Relaxed structures from a DFT study of gaseous IrCp(NCMe); name: (acetonitrile)(cyclopentadienyl)iridium

They can include metastable forms and fragments. An ion may have rearranged or come apart. Learned potentials proposed many of the starting structures.

The neutral form of IrCp(NCMe) (7 C, 8 H, 1 Ir and 1 N atoms, triplet), relaxed in ωB97X-D3(BJ):
17
pbc="F F F"
Ir 0.318 -0.74 0.008
C 2.506 -0.433 -0.2
C 2.227 -1.462 0.764
C 1.529 -0.854 1.863
C 1.378 0.539 1.574
C 1.98 0.798 0.303
H 3.049 -0.562 -1.135
H 2.549 -2.501 0.705
H 1.199 -1.359 2.77
H 0.888 1.273 2.213
H 2.03 1.764 -0.197
C -3.706 0.75 -1.618
C -2.425 0.275 -1.1
N -1.416 -0.101 -0.693
H -3.797 0.496 -2.684
H -4.532 0.277 -1.067
H -3.777 1.841 -1.503

The cation of IrCp(NCMe) (7 C, 8 H, 1 Ir and 1 N atoms, charge +1, doublet), relaxed in ωB97X-D3(BJ):
17
pbc="F F F"
Ir 0.379 -0.79 0.01
C 2.561 -0.443 -0.189
C 2.294 -1.438 0.811
C 1.553 -0.851 1.888
C 1.215 0.474 1.485
C 1.852 0.731 0.189
H 3.138 -0.586 -1.103
H 2.649 -2.469 0.78
H 1.242 -1.35 2.805
H 0.636 1.196 2.062
H 1.822 1.674 -0.358
C -3.657 0.805 -1.567
C -2.378 0.32 -1.065
N -1.371 -0.059 -0.668
H -3.694 0.68 -2.659
H -4.474 0.235 -1.103
H -3.765 1.871 -1.317

The anion of IrCp(NCMe) (7 C, 8 H, 1 Ir and 1 N atoms, charge -1, doublet), relaxed in ωB97X-D3(BJ):
17
pbc="F F F"
Ir 0.032 -0.018 0.34
C 2.076 -0.496 -0.472
C 1.767 -1.46 0.541
C 1.618 -0.765 1.783
C 1.848 0.626 1.542
C 2.134 0.793 0.149
H 2.259 -0.709 -1.525
H 1.655 -2.534 0.391
H 1.379 -1.217 2.745
H 1.811 1.42 2.287
H 2.355 1.735 -0.351
C -3.45 0.474 -1.565
C -2.949 0.435 -0.136
N -1.739 0.255 0.056
H -2.633 0.335 -2.304
H -4.211 -0.31 -1.719
H -3.953 1.437 -1.762

The neutral form of Ir(NCMe) (2 C, 3 H, 1 Ir and 1 N atoms, doublet), relaxed in ωB97X-D3(BJ):
7
pbc="F F F"
Ir -1.093 1.102 -3.037
C 0.339 -0.343 0.944
C -0.127 0.129 -0.354
N -0.495 0.501 -1.377
H -0.508 -0.466 1.621
H 1.036 0.379 1.374
H 0.847 -1.302 0.831

The cation of Ir(NCMe) (2 C, 3 H, 1 Ir and 1 N atoms, charge +1, triplet), relaxed in ωB97X-D3(BJ):
7
pbc="F F F"
Ir -1.098 1.102 -3.1
C 0.34 -0.341 0.96
C -0.121 0.121 -0.339
N -0.484 0.484 -1.361
H -0.519 -0.475 1.619
H 1.019 0.401 1.384
H 0.863 -1.291 0.837

The anion of Ir(NCMe) (2 C, 3 H, 1 Ir and 1 N atoms, charge -1, triplet), relaxed in ωB97X-D3(BJ):
7
pbc="F F F"
Ir -0.966 0.543 -3.179
C -0.035 0.165 0.169
C 0.557 -0.608 1.259
N 1.022 -1.214 2.119
H -0.026 -0.385 -0.779
H 0.52 1.09 0.015
H -1.073 0.409 0.396
